Relaxed crystal structures

ScGa3N4 (Cm), relaxed in HSE06:
{"group": "Cm", "cell": {"a": 11.908, "b": 3.265, "c": 5.665, "beta": 118.38}, "sites": [["Sc", "2a", 0, 0, 0], ["Ga", "2a", 0.2433, 0, 0.9035], ["Ga", "2a", 0.4973, 0, 0.4914], ["Ga", "2a", 0.7492, 0, 0.4157], ["N", "2a", 0.0566, 0, 0.7068], ["N", "2a", 0.3063, 0, 0.3009], ["N", "2a", 0.5639, 0, 0.2408], ["N", "2a", 0.8015, 0, 0.8008]]}
